Relaxed crystal structures

Cs3AlO3 (C2/m), relaxed in r2SCAN:
{"group": "C2/m", "cell": {"a": 7.559, "b": 12.127, "c": 7.266, "beta": 106.49}, "sites": [["Cs", "4g", 0, 0.2622, 0], ["Cs", "4h", 0, 0.2078, 0.5], ["Cs", "4i", 0.6293, 0, 0.3382], ["Al", "4i", 0.1474, 0, 0.1492], ["O", "4i", 0.1028, 0, 0.887], ["O", "8j", 0.2595, 0.1197, 0.2648]]}

Cs3AlO3 (P21/c), relaxed in r2SCAN:
{"group": "P2_1/c", "cell": {"a": 7.92, "b": 12.768, "c": 7.208, "beta": 114.56}, "sites": [["Cs", "4e", 0.0189, 0.1509, 0.4365], ["Cs", "4e", 0.226, 0.0624, 0.0146], ["Cs", "4e", 0.4266, 0.6959, 0.6317], ["Al", "4e", 0.3593, 0.5447, 0.014], ["O", "4e", 0.1731, 0.5993, 0.8035], ["O", "4e", 0.3351, 0.5619, 0.2425], ["O", "4e", 0.4142, 0.0891, 0.4682]]}

Ba3AlO4F (Pnma), relaxed in r2SCAN:
{"group": "Pnma", "cell": {"a": 10.804, "b": 7.705, "c": 7.49}, "sites": [["Ba", "4c", -0.0105, 0.25, 0.3607], ["Ba", "8d", 0.306, 0.0027, 0.5143], ["Al", "4c", 1.0138, 0.25, 0.761], ["O", "8d", 0.0933, 0.0626, 0.6863], ["O", "4c", 1.0082, 0.25, -0.0007], ["O", "4c", 0.8595, 0.25, 0.6761], ["F", "4c", 0.2335, 0.25, 0.2752]]}

Tl4Al3Ge3O12F (P-43n), relaxed in r2SCAN:
{"group": "P-43n", "cell": {"a": 9.429}, "sites": [["Tl", "8e", 0.1598, 0.1598, 0.1598], ["Al", "6d", 0.25, 0, 0.5], ["Ge", "6c", 0.25, 0.5, 0], ["O", "24i", 0.1477, 0.1484, 0.4556], ["F", "2a", 0, 0, 0]]}

Tl4Al3Si3O12F (P-43n), relaxed in r2SCAN:
{"group": "P-43n", "cell": {"a": 9.258}, "sites": [["Tl", "8e", 0.1627, 0.1627, 0.1627], ["Al", "6d", 0.25, 0, 0.5], ["Si", "6c", 0.25, 0.5, 0], ["O", "24i", 0.1428, 0.1523, 0.472], ["F", "2a", 0, 0, 0]]}

Tl8Al6Si6O24ClF (P23), relaxed in r2SCAN:
{"group": "P23", "cell": {"a": 9.331}, "sites": [["Tl", "4e", 0.1647, 0.1647, 0.1647], ["Tl", "4e", 0.6829, 0.6829, 0.6829], ["Al", "6g", 0.2503, 0, 0.5], ["Si", "6h", 0.2494, 0.5, 0], ["O", "12j", 0.1426, 0.1517, 0.4813], ["O", "12j", 0.6531, 0.6433, 0.9831], ["F", "1a", 0, 0, 0], ["Cl", "1b", 0.5, 0.5, 0.5]]}

K4Tl4Al6Si6O24ClF (P23), relaxed in r2SCAN:
{"group": "P23", "cell": {"a": 9.273}, "sites": [["Tl", "4e", 0.1646, 0.1646, 0.1646], ["K", "4e", 0.685, 0.685, 0.685], ["Al", "6g", 0.2502, 0, 0.5], ["Si", "6h", 0.2502, 0.5, 0], ["O", "12j", 0.1437, 0.1531, 0.477], ["O", "12j", 0.6528, 0.6434, 0.9751], ["F", "1a", 0, 0, 0], ["Cl", "1b", 0.5, 0.5, 0.5]]}

K2Tl2Al3Si3O12Cl (P23), relaxed in r2SCAN:
{"group": "P23", "cell": {"a": 9.337}, "sites": [["Tl", "4e", 0.1849, 0.1849, 0.1849], ["K", "4e", 0.6884, 0.6884, 0.6884], ["Al", "6g", 0.2498, 0, 0.5], ["Si", "6h", 0.2506, 0.5, 0], ["O", "12j", 0.1438, 0.1535, 0.4863], ["O", "12j", 0.6521, 0.643, 0.9825], ["Cl", "1a", 0, 0, 0], ["Cl", "1b", 0.5, 0.5, 0.5]]}

Na4Tl4Al6Si6O24BrF (P23), relaxed in r2SCAN:
{"group": "P23", "cell": {"a": 9.122}, "sites": [["Tl", "4e", 0.1613, 0.1613, 0.1613], ["Na", "4e", 0.6908, 0.6908, 0.6908], ["Al", "6g", 0.2512, 0, 0.5], ["Si", "6h", 0.2507, 0.5, 0], ["O", "12j", 0.1425, 0.1519, 0.4608], ["O", "12j", 0.6517, 0.6418, 0.9539], ["F", "1a", 0, 0, 0], ["Br", "1b", 0.5, 0.5, 0.5]]}

Na4Tl4Al6Si6O24BrF (R3), relaxed in r2SCAN:
{"group": "R3", "cell": {"a": 12.755, "c": 15.739}, "sites": [["Na", "3a", 0, 0, 0.195], ["Tl", "9b", 0.1962, 0.0977, 0.9552], ["Tl", "3a", 0, 0, 0.6472], ["Na", "9b", 0.2604, 0.1297, 0.4363], ["Al", "9b", -0.0014, 0.7494, 0.2496], ["Al", "9b", 0.3321, 0.9187, 0.4146], ["Si", "9b", -0.0005, 0.2502, 0.2489], ["Si", "9b", 0.3338, 0.4135, 0.4147], ["O", "9b", 0.8937, 0.7983, 0.243], ["O", "9b", 0.8054, 0.6018, 0.0523], ["O", "9b", 0.0047, 0.3057, 0.8502], ["O", "9b", 0.2967, 0.2993, 0.8442], ["O", "9b", 0.9001, 0.7889, 0.7413], ["O", "9b", 0.7996, 0.6082, 0.5562], ["O", "9b", -0.0069, 0.2943, 0.345], ["O", "9b", 0.3057, 0.3006, 0.3521], ["F", "3a", 0, 0, 0.0576], ["Br", "3a", 0, 0, 0.4382]]}

Na4Tl4Al6Si6O24BrF (P2), relaxed in r2SCAN:
{"group": "P2", "cell": {"a": 9.001, "b": 9.117, "c": 8.991, "beta": 90.05}, "sites": [["Na", "2e", 0.1695, 0.175, 0.1688], ["Tl", "2e", 0.1474, 0.8504, 0.8534], ["Tl", "2e", 0.6489, 0.6399, 0.6486], ["Na", "2e", 0.7091, 0.2845, 0.2904], ["Al", "2e", 0.2506, -0.0076, 0.503], ["Al", "2e", 0.0008, 0.4859, 0.2516], ["Al", "1c", 0.5, 0.2346, 0], ["Al", "1c", 0.5, 0.7354, 0], ["Si", "2e", 0.2504, 0.4837, 0.0018], ["Si", "2e", 0.5036, -0.0101, 0.2489], ["Si", "1b", 0, 0.2359, 0.5], ["Si", "1b", 0, 0.7394, 0.5], ["O", "2e", 0.1382, 0.1363, 0.4431], ["O", "2e", 0.443, 0.1239, 0.1473], ["O", "2e", 0.1551, 0.4342, 0.1467], ["O", "2e", 0.1417, 0.8389, 0.5478], ["O", "2e", 0.4533, 0.8453, 0.8487], ["O", "2e", 0.1485, 0.5313, 0.8616], ["O", "2e", 0.6502, 0.625, 0.9511], ["O", "2e", 0.9526, 0.6391, 0.6416], ["O", "2e", 0.6266, 0.944, 0.6369], ["O", "2e", 0.6514, 0.3432, 0.0501], ["O", "2e", 0.9473, 0.3358, 0.3598], ["O", "2e", 0.6579, 0.0388, 0.3309], ["F", "1a", 0, 0.0859, 0], ["Br", "1d", 0.5, 0.3532, 0.5]]}
